Relaxed surfaces of Al2HfO5 (Cmcm)

Miller indices refer to the conventional cell with roughly a = 3.7 Å, b = 9.6 Å, c = 10.3 Å. A slab's termination, or an adsorbate's site, needn't be the most stable one. Unless it was free, the lattice is the bulk crystal's, which may come from another functional.

A (011) slab (20 Al, 10 Hf and 50 O atoms), relaxed in r2SCAN:
80
Lattice="3.6344 0 0 0 13.9611 0 0 0 32.7913" pbc="T T F"
O 0 13.619 7.667
O 1.817 2.313 8.118
Hf 1.817 0.396 8.239
O 0 10.042 8.509
Al 0 11.812 8.477
O 1.817 12.103 8.594
Al 1.817 3.703 9.182
O 1.817 5.574 9.306
O 0 3.93 9.504
Al 0 5.835 9.838
O 1.817 0.2 10.167
O 0 11.953 10.345
O 0 7.578 10.429
Hf 0 9.603 10.363
Al 1.817 12.237 10.603
O 1.817 2.9 11.03
O 1.817 10.217 11.05
Hf 0 3.439 11.697
O 0 5.432 11.66
Al 1.817 0.763 11.878
O 0 1.24 12.116
Al 0 7.147 12.256
O 1.817 12.92 12.278
O 0 9 12.745
O 1.817 7.282 12.835
Al 1.817 9.206 13.293
O 0 3.335 13.648
O 1.817 1.066 13.813
Al 0 1.512 14.103
O 1.817 10.839 14.11
Hf 1.817 12.822 14.258
O 0 5.98 14.53
O 0 13.412 14.88
Hf 1.817 6.627 15.037
O 1.817 8.625 15.083
Al 0 4.022 15.322
O 1.817 4.413 15.548
O 0 2.164 15.775
Al 1.817 10.246 15.898
O 0 10.5 16.39
O 1.817 12.197 16.401
Al 0 12.452 16.894
O 1.817 6.572 17.016
O 0 4.323 17.243
Al 1.817 4.714 17.469
O 0 0.111 17.708
Hf 0 2.11 17.754
O 1.817 9.286 17.911
O 1.817 2.756 18.261
Hf 0 9.876 18.533
Al 1.817 7.224 18.689
O 0 11.858 18.681
O 0 7.67 18.978
O 1.817 5.402 19.143
Al 0 13.492 19.499
O 0 1.454 19.957
O 1.817 13.697 20.047
Al 1.817 1.589 20.535
O 0 9.778 20.513
O 1.817 7.496 20.675
Al 0 7.974 20.913
O 1.817 3.304 21.131
Hf 1.817 5.297 21.094
O 0 12.48 21.741
O 0 5.837 21.761
Al 0 10.46 22.188
O 1.817 1.158 22.362
O 1.817 10.745 22.447
Hf 1.817 13.095 22.429
O 0 8.536 22.624
Al 1.817 2.901 22.953
O 1.817 4.806 23.287
O 0 3.163 23.485
Al 0 5.034 23.609
O 0 10.594 24.198
Al 1.817 10.885 24.314
O 1.817 12.655 24.283
Hf 0 8.341 24.552
O 0 6.423 24.673
O 1.817 9.078 25.124

A (101) slab (24 Al, 12 Hf and 60 O atoms), relaxed in r2SCAN:
96
Lattice="9.5151 0 0 0 10.8436 0 0 0 25.5969" pbc="T T F"
O 0.76 0.288 7.003
O 3.998 5.71 7.003
O 1.756 3.432 7.294
O 3.001 8.853 7.294
Al 1.403 1.787 7.453
Al 3.355 7.209 7.453
Hf 3.064 4.49 8.296
Hf 1.693 9.912 8.296
O 7.07 3.752 8.476
O 7.202 9.174 8.476
O 2.385 1.099 8.706
O 2.372 6.521 8.706
O 4.39 3.132 8.916
O 0.368 8.554 8.916
Al 6.248 2.398 9.234
Al 8.024 7.82 9.234
O 5.232 0.847 9.45
O 9.041 6.269 9.45
O 7.694 1.227 9.668
Al 3.721 1.657 9.678
O 6.578 6.649 9.668
Al 1.037 7.079 9.678
Hf 7.591 4.854 9.975
Hf 6.682 10.276 9.975
O 2.239 4.402 10.246
O 2.519 9.824 10.246
O 9.139 3.634 10.665
O 5.133 9.055 10.665
O 6.498 3.09 10.872
O 7.774 8.512 10.872
Al 8.254 2.094 11.139
Al 1.268 3.082 11.126
Al 6.019 7.515 11.139
Al 3.489 8.504 11.126
O 2.95 1.922 11.243
O 1.808 7.343 11.243
O 0.437 1.427 11.351
O 4.32 6.849 11.351
Hf 1.776 0.033 11.921
Hf 2.982 5.455 11.921
O 6.982 5.227 12.027
O 7.29 10.649 12.027
O 4.348 4.157 12.498
O 0.41 9.579 12.498
Al 6.075 3.581 12.57
Al 8.198 9.002 12.57
O 1.763 3.724 12.713
O 2.994 9.145 12.713
O 7.752 2.367 12.884
O 6.521 7.789 12.884
Al 3.441 2.51 13.027
Al 1.317 7.932 13.027
O 5.167 1.934 13.099
O 9.105 7.355 13.099
O 2.533 0.864 13.569
O 2.225 6.285 13.569
Hf 6.533 0.636 13.675
Hf 7.739 6.058 13.675
O 9.078 4.663 14.246
O 5.195 10.085 14.246
O 6.566 4.169 14.354
O 7.707 9.591 14.354
Al 8.247 3.009 14.471
Al 1.261 3.997 14.458
Al 6.026 8.431 14.471
Al 3.496 9.419 14.458
O 3.017 3.001 14.725
O 1.741 8.423 14.725
O 0.376 2.457 14.932
O 4.382 7.879 14.932
O 7.276 1.689 15.351
O 6.996 7.111 15.351
Hf 1.925 1.237 15.622
Hf 2.833 6.658 15.622
Al 5.794 4.433 15.919
O 1.821 4.863 15.928
Al 8.479 9.855 15.919
O 2.937 10.285 15.928
O 4.283 5.244 16.147
O 0.474 10.666 16.147
Al 3.267 3.693 16.363
Al 1.491 9.115 16.363
O 5.126 2.959 16.681
O 9.147 8.38 16.681
O 7.13 4.991 16.891
O 7.143 10.413 16.891
O 2.445 2.339 17.121
O 2.313 7.761 17.121
Hf 6.451 1.6 17.3
Hf 7.822 7.022 17.3
Al 8.112 4.303 18.144
Al 6.16 9.725 18.144
O 7.759 2.659 18.303
O 6.514 8.081 18.303
O 5.518 0.381 18.594
O 8.755 5.803 18.594

A (201) slab (24 Al, 12 Hf and 60 O atoms), relaxed in r2SCAN with the first 38 atoms held:
96
Lattice="9.5151 0 0 -4.7576 10.3768 0 0 0 25.9042" pbc="T T F"
O 5.141 7.118 10.961
Al 3.456 6.46 11.078
O -1.806 6.606 11.052
Al 6.059 5.507 11.248
O 1.806 5.362 11.274
O 4.374 4.85 11.365
Hf 2.968 3.469 11.61
O 6.874 3.469 11.61
O 1.806 1.576 11.947
O 4.374 2.089 11.856
Al 6.059 1.431 11.973
Al 3.456 0.478 12.142
O 7.709 0.333 12.168
O 0.383 10.197 12.259
O -2.116 8.817 12.505
Hf 1.79 8.817 12.505
O 2.952 6.924 12.841
O 0.383 7.436 12.75
Al -1.302 6.779 12.867
Al 1.302 5.826 13.037
O 6.563 5.68 13.063
O -0.383 5.168 13.154
O 2.116 3.788 13.399
Hf 7.726 3.788 13.399
O -0.383 2.407 13.645
O 6.563 1.895 13.736
Al 1.302 1.749 13.762
Al 8.213 0.796 13.931
O 0.383 0.139 14.048
O 2.952 0.651 13.957
Hf -2.968 9.135 14.294
O 2.641 9.135 14.294
O 5.141 7.754 14.539
O -1.806 7.242 14.631
Al 3.456 7.097 14.656
Al 6.059 6.144 14.826
O 4.374 5.486 14.943
O 1.806 5.999 14.852
O 2.885 4.231 6.879
O 2.572 7.44 7.045
Al 2.956 5.827 7.41
O 2.36 0.617 7.837
Hf 3.001 2.485 7.911
O 7.271 2.345 7.959
O 4.745 2.021 8.257
O 0.381 9.781 8.338
Al 6.21 1.009 8.504
Hf 1.868 8.35 8.681
Al -1.362 9.823 8.661
O 2.853 10.088 8.784
O -2.066 8.138 8.914
O 2.802 5.914 9.146
O 0.312 7.044 9.173
O -0.349 4.702 9.268
Al -1.401 6.337 9.347
O 6.66 5.158 9.45
Hf 7.658 3.281 9.567
O 2.247 2.806 9.748
Al 1.114 5.538 9.682
O -0.332 1.933 10.103
O 6.567 1.377 10.245
Al 1.303 1.217 10.272
O 2.941 0.01 10.355
Al 8.246 0.394 10.354
O -4.365 9.973 10.43
O 2.512 8.113 10.646
Hf -3.011 8.512 10.68
Hf 3.011 4.093 15.224
O 7.004 4.491 15.258
O 1.816 2.218 15.549
O 4.365 2.632 15.474
Al 3.455 1.011 15.632
Al 6.026 1.833 15.55
O 7.705 0.851 15.659
O 5.09 0.294 15.802
Al -1.114 7.066 16.222
O -2.247 9.799 16.156
Hf 1.857 9.324 16.338
O 2.855 7.446 16.454
Al 1.401 6.267 16.557
O 0.349 7.902 16.636
O -0.312 5.56 16.731
O -2.802 6.69 16.758
O 2.066 4.467 16.99
O 6.662 2.516 17.12
Al 1.362 2.781 17.243
Hf -1.868 4.255 17.223
Al 8.063 1.219 17.4
O 0.012 0.207 17.647
O -0.381 2.824 17.566
O 2.244 10.26 17.945
Hf -3.001 10.119 17.993
O 2.398 1.611 18.067
Al -2.956 6.777 18.494
O 6.943 5.164 18.859
O -2.885 8.373 19.025

A (132) slab (20 Al, 10 Hf and 50 O atoms), relaxed in r2SCAN with the first 30 atoms held:
80
Lattice="7.2356 0 0 -1.7591 11.2791 0 0 0 26.1007" pbc="T T F"
O 1.507 10.935 11.218
Al 2.662 1.43 11.285
O 2.127 3.566 11.606
O 3.7 5.714 11.55
O -0.727 5.05 11.742
Hf 5.08 9.101 11.829
O 4.316 11.213 11.851
O 0.962 1.219 12.086
Hf 0.197 3.331 12.107
O 6.004 7.382 12.195
O 3.151 8.866 12.33
O 1.577 6.718 12.386
O 3.77 1.497 12.718
Al 2.615 11.002 12.651
Al 2.662 5.181 13.039
Al -0.123 6.239 13.061
Al 7.16 0.418 13.449
O -1.231 9.922 13.383
O 0.962 4.702 13.715
O 6.624 2.553 13.771
O 3.77 4.038 13.906
Hf 2.341 8.088 13.994
O 1.577 10.201 14.015
O 5.459 0.206 14.25
Hf 4.695 2.319 14.272
O 3.266 6.369 14.359
O 0.412 7.854 14.495
O 6.075 5.705 14.55
Al -0.123 9.989 14.816
O 1.032 0.485 14.882
O 4.385 9.405 7.725
Hf 3.589 11.199 7.676
O 4.806 2.035 7.761
O 1.625 11.197 8.055
O -0.046 8.692 8.181
O 2.248 3.28 8.29
Al 3.013 1.719 8.5
Al 5.415 8.467 8.872
Al 0.635 7.294 9.11
O 6.094 0.374 9.262
Al 5.305 2.807 9.326
O -0.994 6.8 9.391
O 4.824 4.53 9.518
O 1.911 6.113 9.488
Hf 0.666 10.148 9.564
O 1.641 0.922 9.663
Hf 2.849 4.352 9.81
O 3.788 2.206 10.086
O 4.219 7.857 10.186
O 1.482 8.428 10.201
O -1.248 9.831 10.174
O 6.658 2.529 10.414
Al -0.034 0.736 10.55
Al 5.349 6.061 10.783
Al 2.654 7.276 10.939
Al -0.115 4.144 15.161
Al 4.426 5.358 15.318
Al 2.573 10.684 15.551
O 3.116 8.89 15.686
O 3.787 1.588 15.927
O 1.057 2.992 15.9
O 5.555 3.563 15.914
O -1.249 9.213 16.015
Hf -0.31 7.068 16.291
O 0.898 10.498 16.438
Hf 1.873 1.271 16.537
O 0.628 5.306 16.613
O 4.95 6.89 16.583
O 3.533 4.62 16.71
Al 4.47 8.612 16.774
O 3.681 11.046 16.839
Al 1.904 4.125 16.991
Al 4.359 2.953 17.229
Al -0.474 9.701 17.601
O 0.291 8.14 17.81
O 2.585 2.727 17.92
O 0.914 0.223 18.046
O 4.969 9.384 18.34
Hf 6.186 0.22 18.425
O 5.389 2.015 18.376

A (111) slab (16 Al, 8 Hf and 40 O atoms), relaxed in r2SCAN:
64
Lattice="5.0928 0 0 1.2968 10.7658 0 0 0 27.4885" pbc="T T F"
O 3.724 0.125 7.154
Hf 2.419 1.505 7.592
O 1.355 3.346 7.88
O 2.076 8.734 8.144
Al 6.146 10.085 8.238
O 3.654 2.566 8.535
O 1.015 0.708 8.683
Al 2.588 4.371 8.896
O 2.019 6.113 8.972
Al 5.18 3.168 9.253
O 4.274 4.732 9.32
Al 2.578 7.899 9.583
O 5.604 10.052 9.914
O 4.238 7.416 9.952
Hf 5.587 5.971 10.245
O 1.509 3.994 10.291
Hf 0.872 0.299 10.763
O 4.973 2.3 10.841
O 3.211 9.451 10.793
O 1.406 7.696 11.04
Al 4.87 8.795 10.998
O 2.274 1.488 11.606
Al 1.389 3.054 11.859
O 4.668 0.269 12.293
O 5.585 5.646 12.252
Al 3.847 1.978 12.401
O 2.942 3.666 12.518
O 4.89 8.454 12.843
Al 1.238 7.215 13.118
O 5.317 2.944 13.25
Hf 4.132 4.944 13.442
O 2.845 6.442 13.488
O 2.154 8.666 14
Hf 5.959 10.164 14.046
O 3.477 1.398 14.239
Al 3.76 7.892 14.371
O 5.201 6.653 14.646
O 0.76 0.676 14.97
Al 4.947 2.364 15.087
O 4.126 4.072 15.196
O 4.506 9.462 15.236
Al 2.312 1.288 15.629
O 1.428 2.854 15.882
O 3.593 7.411 16.448
Al 5.221 6.313 16.491
O 3.821 2.041 16.648
Hf 2.83 4.042 16.725
O 1.787 5.657 16.695
O 2.193 0.348 17.198
Hf 4.504 9.136 17.243
O 5.853 7.692 17.536
O 4.487 5.055 17.575
Al 2.421 7.209 17.905
Al 3.614 1.173 18.235
O 5.817 10.375 18.169
O 2.98 8.995 18.516
Al 2.411 10.736 18.592
O 2.687 3.634 18.805
O 5.141 1.776 18.954
Al 3.945 5.022 19.25
O 2.923 6.373 19.345
O 2.346 0.996 19.608
Hf 1.282 2.837 19.897
O 5.07 4.217 20.335

A (111) slab (24 Al, 12 Hf and 60 O atoms), relaxed in r2SCAN:
96
Lattice="5.0928 0 0 1.2968 10.7658 0 0 0 33.9323" pbc="T T F"
O 3.746 0.092 7.147
Hf 2.46 1.48 7.611
O 1.413 3.33 7.883
O 2.092 8.728 8.14
Al 6.17 10.082 8.247
O 3.709 2.487 8.574
O 1.028 0.72 8.707
Al 2.616 4.364 8.893
O 2.044 6.098 8.962
Al 5.226 3.135 9.268
O 4.314 4.702 9.262
Al 2.594 7.886 9.573
O 4.259 7.405 9.928
O 5.626 10.05 9.923
Hf 5.598 5.948 10.217
O 1.559 3.975 10.295
Hf 0.894 0.31 10.78
O 3.214 9.445 10.764
O 4.993 2.339 10.899
O 1.427 7.658 11.031
Al 4.874 8.786 10.975
O 2.279 1.495 11.651
Al 1.403 3.079 11.903
O 5.58 5.575 12.207
O 4.676 0.288 12.293
Al 3.851 1.981 12.456
O 2.95 3.652 12.618
O 4.901 8.441 12.791
Al 1.27 7.195 13.034
O 5.336 2.959 13.331
O 2.871 6.398 13.421
Hf 4.196 4.928 13.502
O 2.185 8.653 13.861
Hf 6.011 10.143 14.015
O 3.539 1.395 14.28
Al 3.766 7.872 14.286
O 5.25 6.636 14.541
O 0.829 0.614 14.971
Al 5.045 2.303 15.129
O 4.507 9.492 15.155
O 4.312 4.248 15.403
Al 2.383 1.16 15.688
O 1.522 2.747 15.937
O 3.505 7.389 16.169
Al 5.087 6.19 16.364
O 3.919 1.977 16.654
O 1.56 5.356 16.718
Hf 2.907 3.911 16.817
Hf 4.591 9.055 17.115
O 5.937 7.61 17.214
O 2.281 0.223 17.278
Al 2.411 6.776 17.568
O 3.993 5.576 17.763
O 5.975 10.219 17.996
Al 3.818 1.04 18.244
O 3.185 8.718 18.529
O 2.99 3.474 18.777
Al 2.453 10.663 18.803
O 0.278 1.586 18.961
O 2.248 6.33 19.391
Al 3.731 5.094 19.646
O 2.662 0.805 19.652
Hf 1.487 2.822 19.917
O 5.312 4.313 20.071
Hf 3.302 8.038 20.431
O 4.626 6.568 20.511
O 2.161 10.007 20.601
Al 1.135 5.771 20.899
O 2.596 4.524 21.141
O 4.548 9.314 21.315
Al 2.349 0.219 21.477
O 1.525 1.913 21.64
O 1.917 7.391 21.725
Al 6.095 9.887 22.03
O 3.922 0.705 22.281
O 0.978 5.307 22.902
Al 2.624 4.18 22.958
O 2.505 10.627 23.033
Hf 5.306 1.89 23.152
O 4.284 3.521 23.169
O 5.938 8.991 23.637
Hf 1.9 7.018 23.716
O 1.871 2.916 24.009
O 3.238 5.561 24.005
Al 4.904 5.079 24.359
O 3.183 8.264 24.67
Al 2.272 9.831 24.665
O 5.454 6.868 24.97
Al 4.882 8.601 25.039
O 5.173 1.48 25.225
O 3.788 10.479 25.358
Al 1.328 2.884 25.686
O 5.406 4.237 25.792
O 6.085 9.636 26.049
Hf 3.74 0.72 26.322
O 2.454 2.109 26.785
